Relaxed structures from a DFT study of the bcc Ta(110) / fcc Cu(111) junction

They can include metastable forms and reference structures, such as a clean host or a free molecule. Learned potentials proposed many of the starting structures, and made any amorphous part.

The stack (Cu70Ta50), relaxed in r2SCAN under constraints:
120
Lattice="8.6723 0 0 -2.3668 8.9219 0 0 0 34" pbc="T T F"
Ta 1.616 0.446 6.5
Ta 4.848 1.338 6.5
Ta -0.592 2.23 6.5
Ta 2.641 3.123 6.5
Ta 5.873 4.015 6.5
Ta 0.433 4.907 6.5
Ta 3.665 5.799 6.5
Ta -1.775 6.691 6.5
Ta 1.457 7.584 6.5
Ta 4.689 8.476 6.5
Ta 0 0 8.833
Ta 3.232 0.892 8.833
Ta 6.465 1.784 8.833
Ta 1.024 2.677 8.833
Ta 4.257 3.569 8.833
Ta -1.183 4.461 8.833
Ta 2.049 5.353 8.833
Ta 5.281 6.245 8.833
Ta -0.159 7.138 8.833
Ta 3.073 8.03 8.833
Ta 1.58 0.441 11.131
Ta 4.88 1.323 11.136
Ta 2.648 3.13 11.14
Ta 3.683 5.832 11.147
Ta 6.881 6.69 11.134
Ta 1.43 7.576 11.123
Ta -0.591 2.229 11.21
Ta 5.894 4.008 11.19
Ta 0.398 4.898 11.153
Ta 4.708 8.509 11.186
Ta 3.199 0.921 13.309
Ta 4.286 3.547 13.445
Ta 2.066 5.329 13.402
Ta 5.245 6.258 13.436
Ta 2.981 8.047 13.382
Ta 1.02 2.67 13.511
Ta -0.184 7.164 13.475
Ta 6.518 1.755 13.553
Ta -1.188 4.501 13.555
Ta -2.354 8.898 13.593
Cu 4.643 1.289 15.439
Cu 4.439 8.4 15.471
Ta 0.645 5.428 15.643
Cu 3.69 5.797 15.555
Ta 2.082 0.176 15.701
Ta 2.56 3.157 15.68
Ta 5.766 3.877 15.733
Ta 6.722 6.623 15.773
Cu 1.998 7.667 15.788
Cu -0.279 2.454 15.901
Cu 6.292 1.35 17.121
Ta 6.09 8.891 17.382
Ta 3.979 2.523 17.83
Cu 3.831 7.635 17.783
Ta -0.548 5.017 17.932
Cu 1.727 8.88 17.931
Cu 3.86 5.152 17.966
Cu 1.74 6.401 18.018
Cu -0.393 7.59 18.01
Cu 1.71 3.953 18.101
Ta 1.757 1.381 18.154
Cu 5.942 6.419 18.28
Cu -0.548 2.337 18.443
Ta 6.04 3.724 18.416
Cu 6.922 0.151 19.791
Cu 4.733 1.407 20.128
Cu -1.895 7.812 20.116
Cu 2.441 7.758 20.114
Cu 2.661 0.063 20.249
Cu 2.417 5.209 20.195
Cu 0.279 6.461 20.198
Cu 4.547 6.51 20.214
Cu 2.496 2.675 20.321
Cu 0.288 3.887 20.258
Cu 0.381 1.308 20.419
Cu 4.537 3.979 20.4
Cu 6.781 5.264 20.39
Cu 6.861 2.578 20.527
Cu 5.469 0.147 22.218
Cu 5.287 7.817 22.224
Cu 3.259 1.41 22.324
Cu 0.981 5.245 22.308
Cu 3.127 6.529 22.296
Cu -1.187 6.555 22.337
Cu 0.98 7.778 22.322
Cu 1.154 0.108 22.358
Cu 7.591 1.363 22.429
Cu 1.036 2.688 22.375
Cu 5.349 2.694 22.387
Cu 3.138 3.994 22.394
Cu 7.525 3.988 22.397
Cu 5.306 5.284 22.373
Cu 3.981 0.17 24.402
Cu 8.317 0.17 24.402
Cu 1.785 1.444 24.402
Cu 6.121 1.444 24.402
Cu -0.412 2.719 24.402
Cu 3.924 2.719 24.402
Cu 1.728 3.993 24.402
Cu 6.064 3.993 24.402
Cu -0.469 5.268 24.402
Cu 3.867 5.268 24.402
Cu 1.671 6.543 24.402
Cu 6.007 6.543 24.402
Cu -0.526 7.817 24.402
Cu 3.811 7.817 24.402
Cu 2.513 0.196 26.468
Cu 6.849 0.196 26.468
Cu 0.316 1.47 26.468
Cu 4.653 1.47 26.468
Cu 2.456 2.745 26.468
Cu 6.792 2.745 26.468
Cu 0.26 4.02 26.468
Cu 4.596 4.02 26.468
Cu 2.399 5.294 26.468
Cu 6.736 5.294 26.468
Cu 0.203 6.569 26.468
Cu 4.539 6.569 26.468
Cu -1.994 7.843 26.468
Cu 2.343 7.843 26.468

The stack (Cu70Ta50), relaxed in r2SCAN under constraints:
120
Lattice="8.6723 0 0 -2.3668 8.9219 0 0 0 34" pbc="T T F"
Ta 1.616 0.446 6.5
Ta 4.848 1.338 6.5
Ta -0.592 2.23 6.5
Ta 2.641 3.123 6.5
Ta 5.873 4.015 6.5
Ta 0.433 4.907 6.5
Ta 3.665 5.799 6.5
Ta -1.775 6.691 6.5
Ta 1.457 7.584 6.5
Ta 4.689 8.476 6.5
Ta 0 0 8.833
Ta 3.232 0.892 8.833
Ta 6.465 1.784 8.833
Ta 1.024 2.677 8.833
Ta 4.257 3.569 8.833
Ta -1.183 4.461 8.833
Ta 2.049 5.353 8.833
Ta 5.281 6.245 8.833
Ta -0.159 7.138 8.833
Ta 3.073 8.03 8.833
Ta 1.596 0.461 11.127
Ta 8.047 2.224 11.145
Ta 0.455 4.891 11.139
Ta 6.886 6.676 11.147
Ta 1.466 7.611 11.139
Ta 4.652 8.469 11.124
Ta 4.863 1.381 11.177
Ta 2.668 3.109 11.158
Ta 5.892 4.005 11.209
Ta 3.676 5.766 11.161
Ta 8.639 0.004 13.356
Ta 3.184 0.943 13.395
Ta 0.98 2.691 13.375
Ta -1.109 4.46 13.489
Ta 2.083 5.336 13.497
Ta 5.286 6.209 13.506
Ta -0.106 7.119 13.453
Ta 3.042 8.028 13.459
Ta 6.472 1.836 13.577
Ta 4.29 3.552 13.599
Cu 1.597 0.427 15.471
Cu 4.594 1.312 15.536
Cu 2.383 3.102 15.486
Cu -0.287 2.199 15.631
Ta -1.62 6.83 15.646
Ta 4.708 8.49 15.563
Ta 1.528 7.688 15.743
Cu 6.151 4.175 15.758
Ta 0.521 4.996 15.765
Ta 3.683 5.724 15.893
Cu 4.208 3.177 17.028
Cu 6.372 1.784 17.058
Ta 2.046 1.68 17.659
Ta 8.41 0.299 17.904
Cu 1.818 4.082 17.942
Ta -0.225 7.894 17.941
Ta 5.925 6.443 18.002
Ta 3.652 7.908 17.959
Cu 4.321 0.816 18.07
Cu -0.311 2.906 18.056
Cu -0.486 5.268 18.168
Cu 1.74 6.347 18.151
Cu 6.108 3.858 18.309
Cu 3.889 5.065 18.456
Cu 2.683 0.372 20.139
Cu 0.524 1.561 20.143
Cu 2.678 2.894 20.085
Cu 6.969 0.269 20.227
Cu 4.86 1.595 20.25
Cu 0.44 4.088 20.172
Cu -1.844 7.914 20.196
Cu 2.375 7.949 20.227
Cu 7.019 2.769 20.254
Cu 6.872 5.336 20.298
Cu 2.498 5.396 20.346
Cu 0.308 6.621 20.268
Cu 4.63 6.672 20.303
Cu 4.798 4.068 20.401
Cu 1.206 0.32 22.275
Cu 5.524 0.302 22.308
Cu 3.338 1.606 22.278
Cu 7.706 1.565 22.304
Cu 1.157 2.858 22.262
Cu -1.034 4.113 22.32
Cu 3.274 4.133 22.337
Cu 1.059 5.4 22.343
Cu -1.132 6.69 22.319
Cu 3.195 6.707 22.344
Cu 0.986 7.977 22.31
Cu 5.365 7.967 22.323
Cu 5.511 2.83 22.353
Cu 5.414 5.427 22.358
Cu 4.071 0.339 24.376
Cu 8.407 0.339 24.376
Cu 1.874 1.613 24.376
Cu 6.21 1.613 24.376
Cu -0.322 2.888 24.376
Cu 4.014 2.888 24.376
Cu 1.817 4.162 24.376
Cu 6.153 4.162 24.376
Cu -0.379 5.437 24.376
Cu 3.957 5.437 24.376
Cu 1.761 6.712 24.376
Cu 6.097 6.712 24.376
Cu -0.436 7.986 24.376
Cu 3.9 7.986 24.376
Cu 2.603 0.365 26.442
Cu 6.939 0.365 26.442
Cu 0.406 1.639 26.442
Cu 4.742 1.639 26.442
Cu 2.546 2.914 26.442
Cu 6.882 2.914 26.442
Cu 0.349 4.189 26.442
Cu 4.685 4.189 26.442
Cu 2.489 5.463 26.442
Cu 6.825 5.463 26.442
Cu 0.292 6.738 26.442
Cu 4.629 6.738 26.442
Cu -1.904 8.012 26.442
Cu 2.432 8.012 26.442

The stack (Cu70Ta50), relaxed in r2SCAN under constraints:
120
Lattice="8.6723 0 0 -2.3668 8.9219 0 0 0 34" pbc="T T F"
Ta 1.616 0.446 6.5
Ta 4.848 1.338 6.5
Ta -0.592 2.23 6.5
Ta 2.641 3.123 6.5
Ta 5.873 4.015 6.5
Ta 0.433 4.907 6.5
Ta 3.665 5.799 6.5
Ta -1.775 6.691 6.5
Ta 1.457 7.584 6.5
Ta 4.689 8.476 6.5
Ta 0 0 8.833
Ta 3.232 0.892 8.833
Ta 6.465 1.784 8.833
Ta 1.024 2.677 8.833
Ta 4.257 3.569 8.833
Ta -1.183 4.461 8.833
Ta 2.049 5.353 8.833
Ta 5.281 6.245 8.833
Ta -0.159 7.138 8.833
Ta 3.073 8.03 8.833
Ta 4.853 1.345 11.148
Ta -0.577 2.224 11.097
Ta 2.65 3.12 11.147
Ta 0.419 4.94 11.128
Ta 4.692 8.456 11.144
Ta 1.625 0.423 11.198
Ta 5.868 4.036 11.179
Ta 3.653 5.791 11.159
Ta 6.867 6.704 11.166
Ta 1.472 7.606 11.173
Ta 6.539 1.78 13.355
Ta 0.979 2.685 13.406
Ta 2.042 5.332 13.414
Ta -0.191 7.134 13.419
Ta 4.282 3.579 13.476
Ta 7.478 4.488 13.488
Ta 3.081 8.065 13.458
Ta 6.258 8.894 13.504
Ta 3.252 0.86 13.591
Ta 5.218 6.259 13.569
Cu 1.482 7.375 15.332
Cu 5.19 1.749 15.449
Ta 2.544 2.812 15.615
Cu -1.697 6.746 15.632
Cu 1.411 0.254 15.719
Ta 8.079 2.148 15.73
Ta 0.415 4.881 15.673
Cu 3.385 5.541 15.729
Ta 4.552 8.362 15.821
Ta 5.906 4.241 15.862
Ta 3.845 0.364 17.024
Ta 1.778 6.825 17.827
Cu 8.396 0.35 17.949
Cu 1.655 1.641 17.909
Ta 6.224 1.644 17.863
Ta 4.044 2.971 17.917
Cu 6.014 6.83 17.904
Ta 1.801 4.259 17.952
Cu -0.564 5.623 18.042
Cu -0.575 8.028 17.981
Cu -0.445 3.155 18.136
Cu 4.077 5.584 18.109
Cu 3.913 8.05 18.303
Cu 6.161 4.367 18.399
Cu 2.598 0.495 19.957
Cu 0.353 1.781 20.092
Cu 0.261 6.882 20.131
Cu -1.93 8.146 20.129
Cu 6.949 0.474 20.248
Cu 4.722 1.713 20.193
Cu 2.495 2.989 20.215
Cu 0.284 4.354 20.212
Cu 2.467 5.61 20.208
Cu 4.623 6.838 20.247
Cu 2.386 8.158 20.183
Cu 6.835 3.011 20.28
Cu 4.607 4.293 20.276
Cu 6.791 5.647 20.283
Cu 1.108 0.535 22.182
Cu 3.232 1.77 22.25
Cu 0.918 8.191 22.212
Cu 5.444 0.517 22.279
Cu 7.588 1.786 22.283
Cu 1.025 3.072 22.253
Cu 5.361 3.057 22.292
Cu 3.152 4.34 22.286
Cu 7.511 4.352 22.296
Cu 0.974 5.641 22.258
Cu 5.312 5.614 22.299
Cu -1.206 6.919 22.268
Cu 3.121 6.906 22.274
Cu 5.284 8.157 22.282
Cu 3.971 0.557 24.323
Cu 8.307 0.557 24.323
Cu 1.774 1.831 24.323
Cu 6.11 1.831 24.323
Cu -0.422 3.106 24.323
Cu 3.914 3.106 24.323
Cu 1.717 4.38 24.323
Cu 6.054 4.38 24.323
Cu -0.479 5.655 24.323
Cu 3.857 5.655 24.323
Cu 1.661 6.929 24.323
Cu 5.997 6.929 24.323
Cu -0.536 8.204 24.323
Cu 3.8 8.204 24.323
Cu 2.503 0.583 26.389
Cu 6.839 0.583 26.389
Cu 0.306 1.857 26.389
Cu 4.642 1.857 26.389
Cu 2.446 3.132 26.389
Cu 6.782 3.132 26.389
Cu 0.249 4.406 26.389
Cu 4.585 4.406 26.389
Cu 2.389 5.681 26.389
Cu 6.725 5.681 26.389
Cu 0.193 6.956 26.389
Cu 4.529 6.956 26.389
Cu -2.004 8.23 26.389
Cu 2.332 8.23 26.389

One of the parted halves (Cu70), relaxed in r2SCAN with the first 28 atoms held:
70
Lattice="8.6723 0 0 -2.3668 8.9219 0 0 0 34" pbc="T T F"
Cu 4.071 0.339 24.376
Cu 8.407 0.339 24.376
Cu 1.874 1.613 24.376
Cu 6.21 1.613 24.376
Cu -0.322 2.888 24.376
Cu 4.014 2.888 24.376
Cu 1.817 4.162 24.376
Cu 6.153 4.162 24.376
Cu -0.379 5.437 24.376
Cu 3.957 5.437 24.376
Cu 1.761 6.712 24.376
Cu 6.097 6.712 24.376
Cu -0.436 7.986 24.376
Cu 3.9 7.986 24.376
Cu 2.603 0.365 26.442
Cu 6.939 0.365 26.442
Cu 0.406 1.639 26.442
Cu 4.742 1.639 26.442
Cu 2.546 2.914 26.442
Cu 6.882 2.914 26.442
Cu 0.349 4.189 26.442
Cu 4.685 4.189 26.442
Cu 2.489 5.463 26.442
Cu 6.825 5.463 26.442
Cu 0.292 6.738 26.442
Cu 4.629 6.738 26.442
Cu -1.904 8.012 26.442
Cu 2.432 8.012 26.442
Cu 4.145 0.267 18.216
Cu 8.48 0.266 18.214
Cu 1.947 1.542 18.215
Cu 6.285 1.541 18.214
Cu -0.248 2.816 18.214
Cu 4.087 2.815 18.213
Cu 1.891 4.091 18.215
Cu 6.227 4.09 18.213
Cu -0.306 5.365 18.214
Cu 4.031 5.365 18.213
Cu 1.834 6.64 18.215
Cu 6.171 6.64 18.214
Cu -0.362 7.914 18.215
Cu 3.974 7.914 18.215
Cu 2.674 0.286 20.259
Cu 7.01 0.286 20.26
Cu 0.477 1.561 20.258
Cu 4.814 1.561 20.258
Cu 2.617 2.835 20.259
Cu 6.953 2.836 20.259
Cu 0.42 4.11 20.259
Cu 4.757 4.11 20.258
Cu 2.561 5.385 20.259
Cu 6.897 5.385 20.258
Cu 0.364 6.659 20.259
Cu 4.7 6.659 20.259
Cu -1.833 7.934 20.258
Cu 2.504 7.934 20.259
Cu 1.203 0.313 22.318
Cu 5.54 0.313 22.318
Cu 3.343 1.587 22.318
Cu 7.68 1.588 22.318
Cu 1.147 2.862 22.317
Cu 5.484 2.862 22.318
Cu -1.049 4.137 22.318
Cu 3.287 4.136 22.318
Cu 1.091 5.411 22.318
Cu 5.427 5.411 22.317
Cu -1.107 6.686 22.317
Cu 3.231 6.685 22.318
Cu 1.033 7.96 22.318
Cu 5.369 7.96 22.318
